Relaxed structures: Pbam Ru5Si3(010) on Fm-3m HfN(100)

4 cells of Ru5Si3(010) on 8 of HfN(100), with [101] along [011]; the film is strained by +0.2% and −3.3% in the plane and +1.9% along its normal. The learned potential PET-MAD placed the film on the substrate, for up to three pairs of terminations. DFT then relaxed up to 6 Å on each side of the interface, with the rest of the substrate held and the rest of the film rigid, and the same atoms of each slab alone.

The interface (48 Hf, 48 N, 60 Ru and 36 Si atoms), relaxed in r2SCAN+rVV10:
192
Lattice="-6.3839 0 0 -3.192 -12.7679 0 0 0 40.32" pbc="T T F"
N -6.377 -9.576 6.561
N -3.185 -9.576 6.561
N -6.377 -6.384 6.561
N -3.185 -6.384 6.561
N -6.377 -3.192 6.561
N -3.185 -3.192 6.561
N -6.377 0 6.561
N -3.185 0 6.561
Hf -7.975 -11.172 6.762
Hf -4.783 -11.172 6.762
Hf -7.975 -7.98 6.762
Hf -4.783 -7.98 6.762
Hf -4.783 -4.788 6.762
Hf -1.591 -4.788 6.762
Hf -4.783 -1.596 6.762
Hf -1.591 -1.596 6.762
N -7.976 -11.172 8.9
N -4.784 -11.172 8.9
Hf -6.382 -9.577 8.922
Hf -3.19 -9.577 8.922
N -7.976 -7.98 8.9
N -4.784 -7.98 8.9
Hf -6.382 -6.385 8.922
Hf -3.19 -6.385 8.922
N -4.784 -4.788 8.9
N -1.592 -4.788 8.9
Hf -6.382 -3.193 8.922
Hf -3.19 -3.193 8.922
N -4.784 -1.597 8.9
N -1.592 -1.597 8.9
Hf -6.382 -0.001 8.922
Hf -3.19 -0.001 8.922
Hf -7.98 -11.172 11.174
Hf -4.788 -11.172 11.174
N -6.384 -9.576 11.174
N -3.192 -9.576 11.174
Hf -7.98 -7.98 11.174
Hf -4.788 -7.98 11.174
N -6.384 -6.384 11.174
N -3.192 -6.384 11.174
Hf -4.788 -4.788 11.174
Hf -1.596 -4.788 11.174
N -6.384 -3.192 11.174
N -3.192 -3.192 11.174
Hf -4.788 -1.596 11.174
Hf -1.596 -1.596 11.174
N -3.192 0 11.174
N 0 0 11.174
N -7.975 -11.174 13.394
N -4.782 -11.169 13.422
Hf -6.384 -9.574 13.429
Hf -3.187 -9.573 13.436
N -7.976 -7.977 13.434
N -4.785 -7.98 13.444
Hf -6.38 -6.382 13.45
Hf -3.188 -6.38 13.436
N -4.779 -4.793 13.411
N -1.591 -4.79 13.435
Hf -6.375 -3.2 13.435
Hf -3.18 -3.2 13.439
N -4.781 -1.599 13.424
N -1.588 -1.601 13.404
Hf -6.379 -0.003 13.423
Hf -3.185 0 13.426
Hf -7.965 -11.181 15.645
Hf -4.794 -11.177 15.674
Hf -7.988 -7.969 15.708
Hf -4.774 -7.969 15.718
Hf -4.775 -4.793 15.688
Hf -1.568 -4.793 15.706
Hf -4.763 -1.606 15.687
Hf -1.575 -1.606 15.665
N -6.368 -0.006 15.732
N -6.379 -9.571 15.752
N -3.193 -9.574 15.761
N -6.371 -6.383 15.795
N -3.177 -6.379 15.767
N -6.366 -3.2 15.779
N -3.164 -3.199 15.77
N -3.177 -0.009 15.761
N -7.985 -11.194 17.791
N -4.796 -11.188 17.814
N -4.74 -4.77 17.827
N -4.749 -1.584 17.832
N -1.542 -1.587 17.815
N -7.982 -7.975 17.855
N -4.808 -8.011 17.889
N -1.564 -4.807 17.962
Hf -6.365 -0.022 18.01
Hf -3.203 -9.665 18.077
Hf -6.437 -9.6 18.07
Hf -6.387 -6.383 18.111
Hf -3.142 -3.215 18.058
Hf -6.35 -12.761 18.153
Hf -3.21 -6.359 18.235
Hf -6.31 -3.159 18.18
Ru -4.884 -11.118 19.888
Ru -8.361 -8.166 19.885
Ru -4.537 -1.529 19.901
Ru -4.664 -8.029 20.028
Ru -7.345 -4.511 20.18
Si -5.309 -5.804 20.578
Si -2.602 -2.738 20.638
Si -9.504 -12.563 20.659
Si -6.541 -9.461 20.758
Ru -2.961 -5.838 20.954
Ru -7.353 -11.646 21.235
Ru -6.635 -2.11 21.306
Ru -3.132 -10.045 21.576
Ru -4.686 -3.818 21.606
Ru -2.3 -0.582 21.647
Ru -7.03 -7.071 21.67
Si -2.817 -7.887 22.509
Si -5.102 -11.041 22.617
Si -4.34 -1.499 22.591
Si -6.67 -4.814 22.682
Ru -2.164 -3.363 22.792
Ru -4.66 -6.44 22.867
Ru -9.419 -12.736 22.955
Ru -7.044 -9.615 23.011
Ru -6.879 -12.269 23.87
Si -8.952 -10.597 23.94
Ru -2.099 -5.943 23.922
Si -4.084 -4.309 23.89
Ru -6.082 -2.677 23.862
Si -1.719 -1.143 23.9
Ru -4.478 -9.059 24.01
Si -6.521 -7.462 23.966
Ru -4.363 -11.752 25.048
Ru -5.94 -5.351 25.034
Ru -3.526 -2.212 24.966
Ru -8.355 -8.533 25.099
Si -6.203 -10.257 25.345
Si -3.839 -7.015 25.313
Si -1.421 -3.851 25.325
Si -5.353 -0.702 25.364
Ru -8.262 -11.166 26.171
Ru -5.868 -7.974 26.171
Ru -3.474 -4.782 26.171
Ru -1.08 -1.59 26.171
Ru -6.268 -12.762 26.637
Ru -3.874 -9.57 26.637
Ru -7.864 -6.378 26.637
Ru -5.47 -3.186 26.637
Si -4.224 -11.828 27.534
Si -8.214 -8.636 27.534
Si -5.82 -5.444 27.534
Si -3.426 -2.252 27.534
Ru -6.341 -10.148 27.797
Ru -3.947 -6.956 27.797
Ru -1.553 -3.764 27.797
Ru -5.543 -0.572 27.797
Si -6.88 -12.266 28.869
Ru -8.871 -10.675 28.882
Si -4.486 -9.074 28.869
Ru -6.478 -7.482 28.882
Si -2.092 -5.882 28.869
Ru -4.083 -4.29 28.882
Si -6.082 -2.69 28.869
Ru -1.689 -1.099 28.882
Ru -5.032 -11.189 29.967
Ru -2.638 -7.997 29.967
Ru -6.628 -4.805 29.967
Ru -4.234 -1.613 29.967
Si -3.181 -12.69 30.315
Si -7.171 -9.498 30.315
Si -4.777 -6.306 30.315
Si -2.383 -3.114 30.315
Ru -7.483 -11.79 31.119
Ru -5.089 -8.598 31.119
Ru -2.695 -5.406 31.119
Ru -6.685 -2.214 31.119
Ru -3.073 -10.189 31.538
Ru -7.063 -6.997 31.538
Ru -4.669 -3.805 31.538
Ru -2.275 -0.614 31.538
Si -5.176 -11.047 32.425
Si -2.782 -7.856 32.425
Si -6.772 -4.663 32.425
Si -4.378 -1.472 32.425
Ru -9.453 -12.744 32.845
Ru -7.059 -9.552 32.845
Ru -4.665 -6.36 32.845
Ru -2.271 -3.168 32.845
Ru -6.758 -12.313 33.702
Ru -4.364 -9.121 33.702
Ru -1.97 -5.929 33.702
Ru -5.96 -2.737 33.702
Si -8.851 -10.707 33.802
Si -6.457 -7.515 33.802
Si -4.063 -4.323 33.802
Si -1.669 -1.131 33.802

The strained slab of Pbam Ru5Si3(010) alone (60 Ru and 36 Si atoms), relaxed in r2SCAN+rVV10:
96
Lattice="-6.3839 0 0 -3.192 -12.7679 0 0 0 26.88" pbc="T T F"
Ru -5.374 -10.887 6.745
Ru -2.979 -7.696 6.744
Ru -6.97 -4.504 6.745
Ru -4.575 -1.312 6.744
Si -3.415 -12.446 6.81
Si -7.404 -9.254 6.81
Si -5.011 -6.062 6.81
Si -2.616 -2.87 6.81
Ru -7.491 -11.741 7.601
Ru -5.096 -8.548 7.601
Ru -2.703 -5.356 7.601
Ru -6.692 -2.164 7.601
Ru -3.046 -10.202 7.962
Ru -7.035 -7.01 7.962
Ru -4.641 -3.818 7.962
Ru -2.248 -0.626 7.962
Si -4.994 -11.193 9.063
Si -2.6 -8.001 9.063
Si -6.59 -4.809 9.063
Si -4.196 -1.617 9.063
Ru -6.95 -9.627 9.207
Ru -4.556 -6.434 9.208
Ru -2.162 -3.243 9.207
Ru -6.152 -0.05 9.208
Ru -6.845 -12.258 10.201
Ru -4.451 -9.066 10.201
Ru -2.057 -5.875 10.2
Ru -6.047 -2.682 10.2
Si -8.853 -10.653 10.26
Si -6.459 -7.461 10.26
Si -4.065 -4.269 10.26
Si -1.671 -1.077 10.26
Ru -4.294 -11.751 11.362
Ru -8.284 -8.559 11.362
Ru -5.89 -5.367 11.362
Ru -3.496 -2.175 11.362
Si -6.152 -10.244 11.673
Si -3.757 -7.052 11.674
Si -1.364 -3.86 11.673
Si -5.354 -0.668 11.674
Ru -8.215 -11.164 12.505
Ru -5.821 -7.972 12.505
Ru -3.427 -4.78 12.505
Ru -1.033 -1.588 12.505
Ru -6.221 -12.76 12.97
Ru -3.826 -9.568 12.97
Ru -7.816 -6.376 12.97
Ru -5.422 -3.184 12.97
Si -4.176 -11.826 13.867
Si -8.166 -8.634 13.867
Si -5.772 -5.442 13.867
Si -3.378 -2.25 13.867
Ru -6.294 -10.146 14.131
Ru -3.9 -6.954 14.131
Ru -1.506 -3.762 14.131
Ru -5.496 -0.57 14.131
Si -6.833 -12.264 15.203
Ru -8.824 -10.673 15.215
Si -4.439 -9.072 15.203
Ru -6.43 -7.481 15.215
Si -2.045 -5.88 15.203
Ru -4.036 -4.289 15.215
Si -6.035 -2.688 15.203
Ru -1.642 -1.097 15.215
Ru -4.985 -11.187 16.3
Ru -2.591 -7.995 16.3
Ru -6.581 -4.803 16.3
Ru -4.187 -1.611 16.3
Si -9.517 -12.688 16.649
Si -7.123 -9.496 16.649
Si -4.729 -6.304 16.649
Si -2.336 -3.112 16.649
Ru -7.436 -11.788 17.452
Ru -5.042 -8.596 17.452
Ru -2.648 -5.404 17.452
Ru -6.638 -2.212 17.452
Ru -3.026 -10.188 17.871
Ru -7.015 -6.996 17.871
Ru -4.621 -3.804 17.871
Ru -2.228 -0.612 17.871
Si -5.129 -11.046 18.759
Si -2.735 -7.854 18.759
Si -6.725 -4.662 18.759
Si -4.331 -1.47 18.759
Ru -9.406 -12.742 19.178
Ru -7.012 -9.55 19.178
Ru -4.618 -6.358 19.178
Ru -2.224 -3.166 19.178
Ru -6.71 -12.311 20.035
Ru -4.317 -9.119 20.035
Ru -1.922 -5.927 20.035
Ru -5.912 -2.735 20.035
Si -8.803 -10.706 20.136
Si -6.41 -7.514 20.136
Si -4.016 -4.322 20.136
Si -1.622 -1.13 20.136

The interface (48 Hf, 48 N, 60 Ru and 36 Si atoms), relaxed in r2SCAN+rVV10:
192
Lattice="-6.3839 0 0 -3.192 -12.7679 0 0 0 40.32" pbc="T T F"
N -6.377 -9.576 6.601
N -3.185 -9.576 6.601
N -6.377 -6.384 6.601
N -3.185 -6.384 6.601
N -6.377 -3.192 6.601
N -3.185 -3.192 6.601
N -6.377 0 6.601
N -3.185 0 6.601
Hf -7.975 -11.172 6.802
Hf -4.783 -11.172 6.802
Hf -7.975 -7.98 6.802
Hf -4.783 -7.98 6.802
Hf -4.783 -4.788 6.802
Hf -1.591 -4.788 6.802
Hf -4.783 -1.596 6.802
Hf -1.591 -1.596 6.802
N -7.976 -11.172 8.94
N -4.784 -11.172 8.94
N -7.976 -7.98 8.94
N -4.784 -7.98 8.94
N -4.784 -4.788 8.94
N -1.592 -4.788 8.94
N -4.784 -1.597 8.94
N -1.592 -1.597 8.94
Hf -6.382 -9.577 8.962
Hf -3.19 -9.577 8.962
Hf -6.382 -6.385 8.962
Hf -3.19 -6.385 8.962
Hf -6.382 -3.193 8.962
Hf -3.19 -3.193 8.962
Hf -6.382 -0.001 8.962
Hf -3.19 -0.001 8.962
Hf -7.98 -11.172 11.213
Hf -4.788 -11.172 11.213
N -6.384 -9.576 11.213
N -3.192 -9.576 11.213
Hf -7.98 -7.98 11.213
Hf -4.788 -7.98 11.213
N -6.384 -6.384 11.213
N -3.192 -6.384 11.213
Hf -4.788 -4.788 11.213
Hf -1.596 -4.788 11.213
N -6.384 -3.192 11.213
N -3.192 -3.192 11.213
Hf -4.788 -1.596 11.213
Hf -1.596 -1.596 11.213
N -3.192 0 11.213
N 0 0 11.213
N -4.789 -11.176 13.445
N -7.979 -7.985 13.44
N -1.598 -4.791 13.438
N -7.976 -11.176 13.474
Hf -6.383 -9.579 13.475
Hf -3.19 -9.586 13.477
N -4.787 -7.981 13.463
Hf -6.384 -6.382 13.461
Hf -3.193 -6.38 13.479
N -4.79 -4.786 13.464
Hf -6.387 -3.19 13.491
Hf -3.194 -3.19 13.474
N -4.787 -1.599 13.456
N -1.597 -1.598 13.477
Hf -6.382 -0.006 13.481
Hf -3.191 -0.008 13.488
Hf -7.98 -11.186 15.735
Hf -4.764 -11.19 15.71
Hf -7.95 -7.967 15.708
Hf -4.807 -7.98 15.724
Hf -4.791 -4.793 15.737
Hf -1.599 -4.78 15.708
Hf -4.787 -1.611 15.746
N -6.371 -9.59 15.804
N -3.18 -9.579 15.801
N -6.382 -6.375 15.786
N -3.187 -6.385 15.756
N -6.383 -3.196 15.802
N -3.204 -3.196 15.821
Hf -1.61 -1.608 15.752
N -3.19 -0.011 15.818
N -6.38 -0.018 15.851
N -4.799 -7.954 17.839
N -1.62 -4.765 17.848
N -7.954 -11.164 17.915
N -4.769 -11.211 17.876
N -7.925 -8.011 17.867
N -4.8 -1.624 17.899
Hf -3.182 -6.373 17.987
N -4.801 -4.819 17.963
N -1.61 -1.609 17.958
Hf -6.347 -12.745 18.082
Hf -3.145 -9.575 18.081
Hf -6.453 -3.239 18.053
Hf -6.359 -9.579 18.151
Hf -6.378 -0.018 18.273
Hf -6.423 -6.388 18.366
Hf -3.252 -3.188 18.399
Ru -4.644 -8.114 19.905
Ru -8.049 -11.2 20.03
Ru -1.602 -1.659 20.116
Ru -4.216 -5.117 20.249
Si -2.364 -6.845 20.466
Si -3.904 -10.296 20.627
Si -5.98 -3.275 20.64
Si -3.804 -0.537 20.608
Si -6.638 -9.388 20.966
Ru -6.84 -5.494 20.97
Si -2.145 -3.915 21.345
Ru -5.571 -11.603 21.538
Si -0.335 -0.224 21.536
Ru -3.987 -2.588 21.571
Ru -2.404 -8.803 21.681
Si -4.959 -6.789 21.899
Ru -7.846 -12.645 22.62
Ru -4.999 -9.064 22.571
Ru -2.77 -6.018 22.581
Ru -6.724 -2.587 22.651
Ru -3.297 -10.97 23.034
Ru -4.963 -4.608 22.968
Ru -2.357 -1.073 23.024
Ru -7.041 -7.445 23.067
Ru -7.208 -10.136 23.812
Si -7.022 -5.193 23.895
Ru -2.501 -3.692 23.918
Si -4.474 -2.153 23.933
Si -5.348 -11.661 23.976
Si -2.782 -8.552 24.023
Ru -4.626 -7.056 24.309
Ru -6.369 -0.651 24.356
Ru -6.252 -3.326 25.241
Si -8.938 -11.217 25.273
Ru -4.649 -9.725 25.264
Si -6.593 -8.144 25.258
Ru -2.175 -6.429 25.275
Si -4.215 -4.839 25.259
Si -1.881 -1.732 25.277
Ru -3.81 -0.07 25.26
Ru -4.477 -12.343 26.342
Ru -8.467 -9.151 26.342
Ru -6.073 -5.959 26.342
Ru -3.679 -2.767 26.342
Si -6.348 -10.831 26.607
Si -3.954 -7.639 26.607
Si -1.56 -4.447 26.607
Si -5.55 -1.255 26.607
Ru -8.391 -11.767 27.504
Ru -5.997 -8.575 27.504
Ru -3.603 -5.383 27.504
Ru -1.209 -2.191 27.504
Ru -4.003 -10.171 27.969
Ru -7.993 -6.979 27.969
Ru -5.599 -3.787 27.969
Ru -3.205 -0.595 27.969
Si -4.353 -12.429 28.866
Si -8.343 -9.237 28.866
Si -5.949 -6.045 28.866
Si -3.555 -2.853 28.866
Ru -6.476 -10.744 29.097
Ru -4.082 -7.552 29.097
Ru -1.688 -4.36 29.097
Ru -5.678 -1.168 29.097
Si -4.621 -9.67 30.2
Si -2.227 -6.478 30.2
Si -6.217 -3.286 30.2
Si -3.823 -0.094 30.2
Ru -8.997 -11.281 30.273
Ru -6.603 -8.09 30.273
Ru -4.209 -4.898 30.273
Ru -1.815 -1.706 30.273
Ru -5.139 -11.811 31.264
Ru -2.745 -8.619 31.264
Ru -6.735 -5.427 31.264
Ru -4.341 -2.235 31.264
Si -7.177 -10.185 31.426
Si -4.783 -6.993 31.426
Si -2.389 -3.801 31.426
Si -6.379 -0.609 31.426
Ru -7.548 -12.448 32.491
Ru -5.154 -9.256 32.491
Ru -2.76 -6.064 32.491
Ru -6.75 -2.872 32.491
Ru -3.199 -10.807 32.934
Ru -7.189 -7.615 32.934
Ru -4.795 -4.423 32.934
Ru -2.401 -1.231 32.934
Si -5.571 -11.447 33.651
Ru -7.498 -9.928 33.736
Si -3.177 -8.255 33.651
Ru -5.104 -6.736 33.736
Si -7.167 -5.064 33.651
Ru -2.71 -3.544 33.736
Si -4.773 -1.871 33.651
Ru -0.316 -0.352 33.736

The strained slab of Pbam Ru5Si3(010) alone (60 Ru and 36 Si atoms), relaxed in r2SCAN+rVV10:
96
Lattice="-6.3839 0 0 -3.192 -12.7679 0 0 0 26.88" pbc="T T F"
Si -4.591 -9.74 6.737
Si -2.197 -6.548 6.737
Si -6.187 -3.356 6.737
Si -3.793 -0.164 6.737
Ru -8.902 -11.328 6.848
Ru -6.508 -8.136 6.848
Ru -4.114 -4.944 6.848
Ru -1.72 -1.752 6.848
Ru -5.188 -11.779 7.688
Ru -2.794 -8.587 7.688
Ru -6.784 -5.395 7.688
Ru -4.39 -2.203 7.688
Si -7.306 -10.066 8.115
Si -4.912 -6.874 8.115
Si -2.519 -3.682 8.115
Si -0.125 -0.49 8.115
Ru -7.595 -12.394 9.001
Ru -5.201 -9.202 9.001
Ru -2.807 -6.01 9.001
Ru -6.797 -2.818 9.001
Ru -3.24 -10.806 9.42
Ru -7.23 -7.614 9.421
Ru -4.836 -4.423 9.421
Ru -2.442 -1.23 9.42
Si -5.301 -11.714 10.237
Si -2.907 -8.523 10.237
Si -6.897 -5.33 10.237
Si -4.503 -2.139 10.237
Ru -7.158 -10.206 10.566
Ru -4.764 -7.014 10.566
Ru -2.37 -3.822 10.566
Ru -6.36 -0.63 10.566
Si -9.012 -11.281 11.673
Ru -4.619 -9.684 11.678
Si -6.618 -8.089 11.673
Ru -2.225 -6.492 11.678
Si -4.224 -4.897 11.673
Ru -6.215 -3.3 11.678
Si -1.83 -1.705 11.673
Ru -3.821 -0.109 11.678
Ru -4.473 -12.364 12.743
Ru -8.463 -9.172 12.743
Ru -6.069 -5.98 12.743
Ru -3.675 -2.788 12.743
Si -6.344 -10.852 13.008
Si -3.95 -7.66 13.008
Si -1.556 -4.468 13.008
Si -5.546 -1.276 13.008
Ru -8.387 -11.788 13.905
Ru -5.993 -8.596 13.905
Ru -3.599 -5.404 13.905
Ru -1.206 -2.212 13.905
Ru -3.999 -10.193 14.371
Ru -7.989 -7.001 14.371
Ru -5.595 -3.809 14.371
Ru -3.201 -0.617 14.371
Si -4.349 -12.45 15.268
Si -8.339 -9.258 15.268
Si -5.945 -6.066 15.268
Si -3.551 -2.874 15.268
Ru -6.473 -10.765 15.498
Ru -4.079 -7.574 15.498
Ru -1.685 -4.381 15.498
Ru -5.675 -1.19 15.498
Si -4.617 -9.691 16.601
Si -2.223 -6.499 16.601
Si -6.213 -3.307 16.601
Si -3.819 -0.115 16.601
Ru -8.993 -11.303 16.675
Ru -6.599 -8.111 16.675
Ru -4.205 -4.919 16.675
Ru -1.811 -1.727 16.675
Ru -5.135 -11.832 17.665
Ru -2.741 -8.64 17.665
Ru -6.731 -5.448 17.665
Ru -4.337 -2.256 17.665
Si -7.174 -10.207 17.828
Si -4.78 -7.015 17.828
Si -2.386 -3.823 17.828
Si -6.376 -0.631 17.828
Ru -7.544 -12.469 18.893
Ru -5.15 -9.277 18.893
Ru -2.756 -6.085 18.893
Ru -6.746 -2.893 18.893
Ru -3.195 -10.828 19.336
Ru -7.185 -7.636 19.336
Ru -4.791 -4.444 19.336
Ru -2.397 -1.252 19.336
Si -5.568 -11.469 20.052
Ru -7.494 -9.949 20.138
Si -3.174 -8.277 20.052
Ru -5.1 -6.757 20.138
Si -7.164 -5.085 20.052
Ru -2.706 -3.565 20.138
Si -4.77 -1.893 20.052
Ru -0.312 -0.373 20.138

The interface (48 Hf, 48 N, 60 Ru and 36 Si atoms), relaxed in r2SCAN+rVV10:
192
Lattice="-6.3839 0 0 -3.192 -12.7679 0 0 0 40.32" pbc="T T F"
N -6.377 -9.576 6.517
N -3.185 -9.576 6.517
N -6.377 -6.384 6.517
N -3.185 -6.384 6.517
N -6.377 -3.192 6.517
N -3.185 -3.192 6.517
N -6.377 0 6.517
N -3.185 0 6.517
Hf -7.975 -11.172 6.718
Hf -4.783 -11.172 6.718
Hf -7.975 -7.98 6.718
Hf -4.783 -7.98 6.718
Hf -4.783 -4.788 6.718
Hf -1.591 -4.788 6.718
Hf -4.783 -1.596 6.718
Hf -1.591 -1.596 6.718
N -7.976 -11.172 8.856
N -4.784 -11.172 8.856
Hf -6.382 -9.577 8.878
Hf -3.19 -9.577 8.878
N -7.976 -7.98 8.856
N -4.784 -7.98 8.856
Hf -6.382 -6.385 8.878
Hf -3.19 -6.385 8.878
N -4.784 -4.788 8.856
N -1.592 -4.788 8.856
Hf -6.382 -3.193 8.878
Hf -3.19 -3.193 8.878
N -4.784 -1.597 8.856
N -1.592 -1.597 8.856
Hf -6.382 -0.001 8.878
Hf -3.19 -0.001 8.878
Hf -7.98 -11.172 11.129
Hf -4.788 -11.172 11.129
N -6.384 -9.576 11.129
N -3.192 -9.576 11.129
Hf -7.98 -7.98 11.129
Hf -4.788 -7.98 11.129
N -6.384 -6.384 11.129
N -3.192 -6.384 11.129
Hf -4.788 -4.788 11.129
Hf -1.596 -4.788 11.129
N -6.384 -3.192 11.129
N -3.192 -3.192 11.129
Hf -4.788 -1.596 11.129
Hf -1.596 -1.596 11.129
N -3.192 0 11.129
N 0 0 11.129
N -7.977 -11.179 13.379
N -4.788 -11.18 13.359
Hf -6.383 -9.582 13.403
Hf -3.195 -9.587 13.403
N -7.984 -7.988 13.366
N -4.784 -7.989 13.391
Hf -6.382 -6.396 13.401
Hf -3.193 -6.39 13.388
N -4.784 -4.796 13.356
N -1.596 -4.795 13.366
Hf -6.379 -3.202 13.397
Hf -3.19 -3.205 13.371
N -4.782 -1.61 13.363
N -1.595 -1.609 13.384
Hf -6.38 -0.008 13.399
Hf -3.188 -0.008 13.398
Hf -7.988 -11.197 15.639
Hf -4.782 -11.198 15.627
Hf -7.978 -7.986 15.644
Hf -4.753 -4.803 15.646
Hf -1.615 -4.806 15.65
Hf -4.769 -1.628 15.64
N -3.203 -9.587 15.716
Hf -4.804 -7.976 15.666
N -6.387 -6.395 15.738
N -3.188 -6.402 15.724
N -6.369 -3.216 15.685
N -3.179 -3.21 15.658
Hf -1.587 -1.633 15.655
N -3.18 -0.028 15.698
N -6.383 -9.594 15.755
N -6.381 -0.032 15.76
N -7.985 -11.2 17.818
N -4.787 -11.216 17.796
N -8.011 -8.049 17.783
N -4.767 -4.837 17.757
N -1.588 -4.756 17.784
N -4.726 -1.623 17.781
N -4.794 -7.968 17.875
Hf -6.37 -3.221 17.933
N -1.601 -1.655 17.866
Hf -3.174 -0.073 17.925
Hf -3.209 -9.574 17.954
Hf -6.426 -9.629 18.097
Hf -6.374 -6.384 18.069
Hf -6.367 -0.021 18.141
Hf -3.14 -6.344 18.204
Hf -3.208 -3.244 18.476
Ru -7.971 -11.32 19.941
Ru -5.202 -8.14 19.993
Ru -1.091 -1.736 20.035
Si -7.697 -6.589 20.428
Si -5.372 -3.271 20.401
Si -3.509 -9.887 20.562
Ru -3.526 -5.09 20.61
Si -2.897 -0.176 20.551
Si -6.11 -10.262 21.204
Si -5.471 -0.696 21.181
Si -1.536 -3.865 21.294
Ru -7.984 -8.714 21.506
Si -3.631 -7.258 21.541
Ru -5.924 -5.388 21.468
Ru -3.492 -2.305 21.528
Ru -4.149 -11.922 21.567
Ru -6.913 -12.261 22.533
Ru -6.169 -2.665 22.501
Ru -4.386 -9.21 22.573
Ru -1.952 -5.983 22.631
Si -8.88 -10.672 23.012
Si -6.471 -7.481 22.976
Si -4.269 -4.189 23.02
Si -1.825 -1.083 22.991
Ru -4.432 -6.564 23.7
Ru -2.093 -3.432 23.724
Ru -6.037 -0.221 23.746
Ru -6.773 -9.771 23.76
Ru -4.873 -11.416 24.213
Ru -2.439 -8.181 24.205
Ru -6.426 -4.934 24.188
Ru -4.084 -1.801 24.192
Si -6.856 -12.348 25.173
Si -4.446 -9.159 25.167
Si -2.055 -5.945 25.166
Si -6.069 -2.742 25.159
Ru -8.741 -10.813 25.392
Ru -6.338 -7.606 25.388
Ru -3.955 -4.434 25.401
Ru -1.575 -1.252 25.383
Si -4.223 -11.881 26.453
Ru -6.217 -10.282 26.454
Si -8.213 -8.689 26.453
Ru -3.824 -7.09 26.454
Si -5.819 -5.497 26.453
Ru -1.429 -3.898 26.454
Si -3.424 -2.305 26.453
Ru -5.419 -0.706 26.454
Ru -3.686 -9.768 27.549
Ru -7.676 -6.575 27.549
Ru -5.282 -3.384 27.549
Ru -2.888 -0.192 27.549
Si -7.951 -11.448 27.814
Si -5.557 -8.256 27.814
Si -3.163 -5.064 27.814
Si -0.769 -1.872 27.814
Ru -3.61 -12.384 28.711
Ru -7.6 -9.192 28.711
Ru -5.206 -6 28.711
Ru -2.812 -2.808 28.711
Ru -5.617 -10.784 29.179
Ru -3.223 -7.592 29.179
Ru -7.213 -4.4 29.179
Ru -4.819 -1.208 29.179
Si -3.54 -9.884 30.015
Si -7.53 -6.692 30.015
Si -5.136 -3.5 30.015
Si -2.742 -0.308 30.015
Ru -8.051 -11.393 30.402
Ru -5.657 -8.201 30.402
Ru -3.263 -5.01 30.402
Ru -0.869 -1.818 30.402
Ru -4.273 -11.872 31.375
Si -6.24 -10.275 31.42
Ru -8.263 -8.68 31.375
Si -3.846 -7.083 31.42
Ru -5.869 -5.488 31.375
Si -1.452 -3.891 31.42
Ru -3.475 -2.296 31.375
Si -5.442 -0.699 31.42
Ru -6.7 -12.47 32.704
Si -8.786 -10.809 32.741
Ru -4.306 -9.278 32.704
Si -6.392 -7.617 32.741
Ru -1.913 -6.086 32.704
Si -3.998 -4.425 32.741
Ru -5.902 -2.894 32.704
Si -1.604 -1.233 32.741
Ru -6.827 -9.819 33.657
Ru -4.433 -6.627 33.657
Ru -2.039 -3.435 33.657
Ru -6.029 -0.243 33.657
Ru -4.778 -11.444 33.865
Ru -2.384 -8.252 33.865
Ru -6.374 -5.06 33.865
Ru -3.98 -1.868 33.865

The strained slab of Pbam Ru5Si3(010) alone (60 Ru and 36 Si atoms), relaxed in r2SCAN+rVV10:
96
Lattice="-6.3839 0 0 -3.192 -12.7679 0 0 0 26.88" pbc="T T F"
Si -3.734 -9.782 6.694
Si -7.724 -6.59 6.694
Si -5.33 -3.398 6.694
Si -2.936 -0.206 6.694
Ru -8.104 -11.369 6.787
Ru -5.71 -8.177 6.787
Ru -3.316 -4.985 6.787
Ru -0.922 -1.793 6.787
Si -6.204 -10.335 7.74
Si -3.81 -7.143 7.74
Si -1.416 -3.951 7.74
Si -5.406 -0.759 7.74
Ru -4.235 -11.908 7.839
Ru -8.225 -8.716 7.839
Ru -5.831 -5.524 7.839
Ru -3.437 -2.332 7.839
Ru -6.75 -12.452 8.963
Ru -4.356 -9.26 8.963
Ru -1.962 -6.068 8.963
Ru -5.952 -2.876 8.963
Si -8.832 -10.793 9.145
Si -6.438 -7.601 9.145
Si -4.044 -4.409 9.145
Si -1.651 -1.217 9.145
Ru -6.833 -9.828 10.043
Ru -4.439 -6.636 10.043
Ru -2.045 -3.444 10.043
Ru -6.035 -0.252 10.043
Ru -4.837 -11.416 10.504
Ru -2.443 -8.225 10.504
Ru -6.433 -5.032 10.504
Ru -4.039 -1.841 10.504
Si -6.837 -12.381 11.485
Si -4.443 -9.189 11.485
Si -2.049 -5.997 11.485
Si -6.039 -2.805 11.485
Ru -8.738 -10.861 11.665
Ru -6.344 -7.668 11.665
Ru -3.95 -4.477 11.665
Ru -1.556 -1.285 11.665
Si -4.21 -11.932 12.749
Si -8.2 -8.74 12.749
Si -5.806 -5.548 12.749
Si -3.412 -2.356 12.749
Ru -6.205 -10.333 12.75
Ru -3.811 -7.141 12.75
Ru -1.417 -3.949 12.75
Ru -5.407 -0.757 12.75
Ru -3.673 -9.818 13.845
Ru -7.663 -6.626 13.845
Ru -5.269 -3.434 13.845
Ru -2.875 -0.242 13.845
Si -7.938 -11.498 14.11
Si -5.544 -8.306 14.11
Si -3.15 -5.114 14.11
Si -0.756 -1.923 14.11
Ru -3.598 -12.434 15.007
Ru -7.588 -9.242 15.007
Ru -5.194 -6.051 15.007
Ru -2.8 -2.858 15.007
Ru -5.604 -10.835 15.475
Ru -3.21 -7.643 15.475
Ru -7.2 -4.451 15.475
Ru -4.806 -1.259 15.475
Si -3.527 -9.935 16.311
Si -7.517 -6.743 16.311
Si -5.123 -3.551 16.311
Si -2.729 -0.359 16.311
Ru -8.039 -11.444 16.698
Ru -5.644 -8.252 16.698
Ru -3.251 -5.06 16.698
Ru -0.856 -1.868 16.698
Ru -4.261 -11.922 17.672
Si -6.228 -10.325 17.716
Ru -8.251 -8.73 17.672
Si -3.834 -7.133 17.716
Ru -5.857 -5.538 17.672
Si -1.44 -3.942 17.716
Ru -3.463 -2.346 17.672
Si -5.43 -0.75 17.716
Ru -6.688 -12.52 19
Si -8.774 -10.86 19.037
Ru -4.294 -9.329 19
Si -6.38 -7.668 19.037
Ru -1.9 -6.136 19
Si -3.986 -4.476 19.037
Ru -5.89 -2.945 19
Si -1.592 -1.284 19.037
Ru -6.814 -9.869 19.953
Ru -4.42 -6.677 19.953
Ru -2.026 -3.485 19.953
Ru -6.016 -0.293 19.953
Ru -4.765 -11.495 20.161
Ru -2.371 -8.303 20.161
Ru -6.361 -5.111 20.161
Ru -3.967 -1.919 20.161
